Relaxed point defects in LaAsO3 (P21/c)

Each is one defect in a periodic cell, named by the atoms that it adds and removes. Nearby atoms may have rearranged, and its site needn't be the most stable one. Unless it was free, the lattice is the bulk crystal's, which may come from another functional.

N in place of one O atom (As12La12NO35, charge +1), loosely relaxed in r2SCAN:
60
Lattice="-6.4801 7.0342 0.0471 -1.2127 -7.0342 -6.6416 -5.2673 -7.0342 6.6887" pbc="T T T"
As -5.878 -1.216 -5.866
O -4.526 -4.337 -5.459
O -6.916 -0.76 -4.495
La -2.181 -6.081 -4.255
As -5.465 -4.688 -4.04
O -2.213 -3.668 -3.844
O -8.607 -3.677 -3.588
O -3.359 -1.248 -3.599
O -3.139 -8.288 -3.45
O -4.428 -5.795 -3.133
O -4.932 -3.26 -2.957
As -3.107 -2.73 -2.752
As -8.518 -2.326 -2.479
La -5.433 -8.043 -2.414
La -5.639 -0.828 -2.33
O -7.154 -6.251 -2.033
O -7.313 0.808 -2.05
O -9.56 -2.766 -1.133
N -3.003 -2.773 -1.086
La -11.284 -4.538 -0.764
La -4.867 2.546 -0.843
As -8.242 -5.82 -0.713
La -4.864 -4.555 -0.619
As -8.307 1.242 -0.638
O -11.294 -6.895 -0.284
O -4.79 -6.902 -0.305
O -4.843 0.186 -0.298
O -5.777 -9.309 -0.123
O -5.837 -2.241 -0.081
O -5.812 4.766 -0.136
O -7.133 -11.809 0.104
O -7.153 -4.757 0.258
O -7.13 2.263 0.266
O -8.12 -7.173 0.399
O -8.131 -0.134 0.445
O -1.674 -0.138 0.383
La -8.057 -9.524 0.733
As -4.682 -8.239 0.834
As -4.676 -1.177 0.814
La -8.122 -2.495 0.936
La -1.594 -2.509 0.877
O -9.856 -4.252 1.313
O -3.371 -4.274 1.305
O -5.737 -7.76 2.155
O -5.674 -0.66 2.185
La -7.51 -6.053 2.529
La -7.466 1.015 2.548
As -10.935 -4.678 2.637
As -4.422 -4.726 2.653
O -7.431 -3.67 3.004
O -8.422 -1.24 3.214
O -9.84 -5.753 3.593
O -9.781 1.234 3.605
O -4.295 -3.376 3.765
O -10.841 -3.337 3.766
As -7.315 -2.325 4.12
La -10.736 -1.003 4.254
O -6.083 -6.44 4.555
O -8.387 -2.779 5.454
As -7.077 -5.871 5.895

N in place of one O atom (As12La12NO35, charge +3), loosely relaxed in r2SCAN:
60
Lattice="-6.4801 7.0342 0.0471 -1.2127 -7.0342 -6.6416 -5.2673 -7.0342 6.6887" pbc="T T T"
As -5.935 -1.17 -5.815
O -4.491 -4.326 -5.391
O -7.086 -0.783 -4.518
La -2.429 -6.065 -4.279
As -5.586 -4.587 -4.011
O -2.138 -3.583 -3.997
O -8.68 -3.607 -3.658
O -3.264 -8.267 -3.515
O -4.591 -5.768 -3.1
O -5.211 -3.234 -2.913
La -5.537 -7.996 -2.453
As -1.502 -3.295 -2.478
As -8.623 -2.274 -2.525
La -5.697 -0.999 -2.434
O -7.349 0.715 -2.093
O -7.331 -6.262 -1.968
O -1.561 -1.727 -1.925
N -2.38 -4.255 -1.259
O -9.637 -2.756 -1.168
La -11.417 -4.474 -0.857
La -4.984 -4.549 -0.768
La -4.679 2.494 -0.783
As -8.385 -5.803 -0.626
As -7.947 1.357 -0.631
O -4.843 0.132 -0.458
O -11.346 -6.865 -0.255
O -4.934 -6.821 -0.323
O -5.864 -9.244 -0.193
O -5.877 -2.233 -0.207
O -5.725 4.72 -0.108
O -7.184 -11.756 0.163
O -7.28 -4.692 0.275
O -1.661 -0.108 0.313
O -8.516 0.128 0.369
O -6.812 2.144 0.396
O -8.237 -7.109 0.557
La -8.082 -9.507 0.705
As -4.75 -1.165 0.732
As -4.771 -8.179 0.784
La -1.556 -2.476 0.813
La -8.221 -2.407 0.87
O -3.381 -4.152 1.202
O -10.081 -4.051 1.417
O -5.814 -0.665 2.042
O -5.831 -7.779 2.145
La -7.355 -5.888 2.497
As -4.412 -4.641 2.54
As -11.023 -4.921 2.557
La -7.513 1.074 2.625
O -7.478 -3.579 2.904
O -8.558 -1.224 3.16
O -9.799 -5.769 3.516
O -9.8 1.309 3.531
O -4.359 -3.314 3.682
O -11.489 -3.582 4.008
As -7.369 -2.241 4.035
La -10.84 -0.908 4.305
O -5.871 -6.099 4.542
O -8.394 -2.771 5.384
As -7.013 -5.812 5.853

N in place of one O atom (As12La12NO35, atomic moments summing to 0.7 μB), loosely relaxed in r2SCAN:
60
Lattice="-6.4801 7.0342 0.0471 -1.2127 -7.0342 -6.6416 -5.2673 -7.0342 6.6887" pbc="T T T"
As -5.886 -1.195 -5.848
O -4.585 -4.248 -5.428
O -6.929 -0.721 -4.505
La -2.212 -6.018 -4.19
As -5.627 -4.71 -4.078
O -2.184 -3.655 -3.678
O -8.641 -3.661 -3.649
O -3.16 -8.284 -3.478
O -3.167 -1.231 -3.462
O -4.509 -5.788 -3.175
O -5.497 -3.356 -2.961
As -2.043 -2.308 -2.554
La -5.448 -8.066 -2.466
As -8.518 -2.324 -2.512
La -5.473 -0.997 -2.441
O -7.267 0.72 -2.068
O -7.18 -6.299 -2.044
O -9.561 -2.799 -1.169
O -3.087 -2.762 -1.201
La -4.833 -4.458 -0.857
La -11.315 -4.533 -0.788
La -4.833 2.519 -0.837
As -8.241 -5.84 -0.71
As -8.279 1.191 -0.702
O -4.817 0.162 -0.352
O -11.277 -6.894 -0.296
N -4.789 -6.855 -0.298
O -5.814 -9.354 -0.105
O -5.82 -2.245 -0.133
O -5.791 4.76 -0.117
O -7.144 -11.801 0.198
O -7.144 -4.746 0.203
O -7.157 2.28 0.188
O -8.08 -7.178 0.424
O -8.107 -0.14 0.431
O -1.659 -0.142 0.365
As -4.732 -8.23 0.804
As -4.689 -1.179 0.778
La -8.104 -9.548 0.924
La -8.113 -2.501 0.914
La -1.625 -2.5 0.858
O -3.376 -4.212 1.245
O -9.858 -4.238 1.284
O -5.72 -0.716 2.135
O -5.764 -7.862 2.199
La -7.471 -6.02 2.521
La -7.466 1.009 2.516
As -10.898 -4.706 2.631
As -4.41 -4.724 2.578
O -7.431 -3.655 2.994
O -8.427 -1.243 3.221
O -9.781 -5.789 3.542
O -9.767 1.232 3.535
O -4.296 -3.395 3.728
O -10.767 -3.375 3.773
As -7.303 -2.316 4.133
La -10.728 -1.019 4.26
O -6.001 -6.305 4.574
O -8.344 -2.784 5.481
As -7.046 -5.838 5.919

N in place of one O atom (As12La12NO35, charge +2, atomic moments summing to 0.8 μB), loosely relaxed in r2SCAN:
60
Lattice="-6.4801 7.0342 0.0471 -1.2127 -7.0342 -6.6416 -5.2673 -7.0342 6.6887" pbc="T T T"
As -5.888 -1.205 -5.849
O -4.525 -4.374 -5.448
O -6.982 -0.757 -4.51
La -2.233 -6.064 -4.326
As -5.46 -4.673 -4.017
O -2.224 -3.64 -3.933
O -8.598 -3.659 -3.57
O -3.165 -8.276 -3.473
O -3.277 -1.207 -3.24
O -4.425 -5.768 -3.097
O -4.885 -3.219 -2.939
As -3.067 -2.826 -2.723
As -8.546 -2.295 -2.472
La -5.43 -8.052 -2.42
La -5.682 -0.802 -2.39
O -7.402 0.918 -2.066
O -7.164 -6.265 -1.984
N -2.785 -3.263 -1.104
O -9.594 -2.742 -1.14
La -4.822 2.563 -0.872
La -11.31 -4.538 -0.774
As -8.275 -5.836 -0.675
La -4.944 -4.594 -0.591
As -8.224 1.327 -0.584
O -4.878 0.195 -0.362
O -11.288 -6.897 -0.275
O -4.753 -6.904 -0.317
O -5.787 -9.292 -0.144
O -5.832 -2.237 -0.144
O -5.791 4.758 -0.125
O -7.158 -11.811 0.1
O -7.201 -4.756 0.293
O -1.702 -0.168 0.309
O -7.063 2.271 0.331
O -8.177 -0.084 0.429
O -8.154 -7.174 0.457
La -8.041 -9.526 0.698
As -4.682 -8.243 0.828
As -4.688 -1.158 0.757
La -8.155 -2.505 0.93
La -1.563 -2.502 0.92
O -3.346 -4.306 1.298
O -9.896 -4.212 1.295
O -5.74 -7.757 2.141
O -5.658 -0.637 2.136
La -7.505 -6.056 2.564
As -10.965 -4.657 2.618
As -4.407 -4.739 2.642
La -7.464 1.027 2.611
O -7.447 -3.671 2.992
O -8.413 -1.236 3.191
O -9.877 -5.756 3.556
O -9.765 1.234 3.612
O -4.298 -3.378 3.743
O -10.852 -3.333 3.764
As -7.308 -2.322 4.096
La -10.724 -1.002 4.251
O -6.013 -6.383 4.543
O -8.379 -2.756 5.444
As -7.068 -5.871 5.851

N in place of one O atom (As24La24NO71, charge -1), loosely relaxed in r2SCAN:
120
Lattice="-7.6928 7.0342 -6.5944 -7.6928 -7.0342 -6.5944 -4.0546 0 13.3303" pbc="T T T"
O -14.63 -0.737 -11.087
O -12.203 1.227 -9.738
La -13.168 -1.017 -9.01
O -14.911 0.726 -8.651
O -10.792 -2.795 -7.797
O -10.778 4.238 -7.792
As -9.473 1.206 -7.36
La -12.54 2.5 -7.416
O -12.496 0.137 -6.933
O -13.493 -2.275 -6.708
O -8.353 -4.766 -6.447
O -8.356 2.283 -6.446
O -15.823 -0.149 -6.162
O -9.336 -0.135 -6.237
As -12.369 -1.203 -5.791
La -9.315 -2.507 -5.698
La -9.325 4.533 -5.719
O -11.087 -4.261 -5.368
O -11.067 2.779 -5.347
O -6.902 -0.703 -4.523
O -13.395 -0.734 -4.44
La -8.694 -5.999 -4.116
La -15.155 1.006 -4.071
La -8.687 0.994 -4.134
As -5.63 -4.726 -4.048
As -12.103 2.308 -3.993
As -5.64 2.31 -4.05
O -8.669 -3.671 -3.666
O -8.658 3.377 -3.64
O -9.64 -1.222 -3.53
O -16.12 -1.242 -3.359
O -9.649 5.791 -3.405
O -10.978 1.245 -3.077
O -4.521 1.234 -3.141
O -12.04 -3.394 -2.903
O -5.486 -3.391 -2.913
O -11.982 3.653 -2.864
O -5.506 3.653 -2.918
As -8.59 -2.324 -2.453
As -8.533 4.711 -2.498
As -15.002 -2.324 -2.449
La -11.844 -1.066 -2.355
La -5.523 -1.031 -2.427
O -7.23 0.741 -2.056
O -13.679 0.714 -2.001
N -9.692 -2.684 -1.128
O -9.57 4.239 -1.149
La -11.284 -4.485 -0.796
As -1.785 1.193 -0.752
La -11.326 2.49 -0.776
La -4.85 2.499 -0.826
As -8.256 -5.84 -0.703
As -14.733 1.186 -0.671
As -8.268 1.205 -0.704
O -11.302 0.14 -0.259
O -4.82 0.135 -0.349
O -17.777 0.132 -0.242
O -5.803 -2.281 -0.116
O -12.28 4.748 -0.062
O -12.335 -2.272 -0.022
O -7.133 -4.777 0.212
O -13.628 2.274 0.249
O -7.152 2.296 0.192
O -8.122 -0.112 0.449
O -1.659 -0.142 0.388
O -14.63 -0.141 0.483
La -8.168 -2.507 0.842
As -4.687 -1.201 0.791
As -11.162 5.835 0.841
As -17.649 -1.206 0.894
As -11.176 -1.215 0.857
La -8.101 4.528 0.922
La -14.595 -2.508 0.967
O -9.853 -4.295 1.315
O -9.86 2.79 1.288
O -5.71 -0.723 2.147
O -12.219 -0.726 2.213
La -7.476 1.006 2.52
La -13.953 1.009 2.556
As -10.903 2.316 2.631
As -4.437 2.295 2.572
As -10.902 -4.741 2.652
O -7.457 -3.672 2.998
O -13.927 3.377 3.048
O -7.451 3.374 3.006
O -13.935 -3.665 3.054
O -8.444 -1.244 3.231
O -14.923 -1.246 3.282
O -9.784 1.239 3.538
O -3.31 1.23 3.484
O -9.783 -5.813 3.573
O -10.777 -3.393 3.783
O -10.776 3.654 3.77
As -7.321 -2.331 4.12
As -13.804 -2.326 4.191
La -10.741 -1.02 4.244
La -4.261 -1.008 4.219
As -13.803 4.717 4.185
La -10.737 6.014 4.262
O -12.486 0.743 4.622
O -6.023 0.715 4.585
O -8.348 -2.8 5.486
O -8.365 4.246 5.489
La -10.105 2.497 5.848
La -10.099 -4.533 5.862
As -7.054 1.197 5.936
O -10.068 0.136 6.32
O -3.593 0.13 6.296
O -11.059 -2.277 6.567
O -11.074 4.751 6.577
O -5.945 2.272 6.849
O -6.925 -0.146 7.071
As -9.933 -1.197 7.463
La -6.894 -2.511 7.553
O -8.643 -4.255 7.933
O -8.658 2.775 7.927
O -4.51 -0.733 8.788
La -6.265 1.005 9.153
O -7.235 -1.246 9.871
O -4.808 0.712 11.226
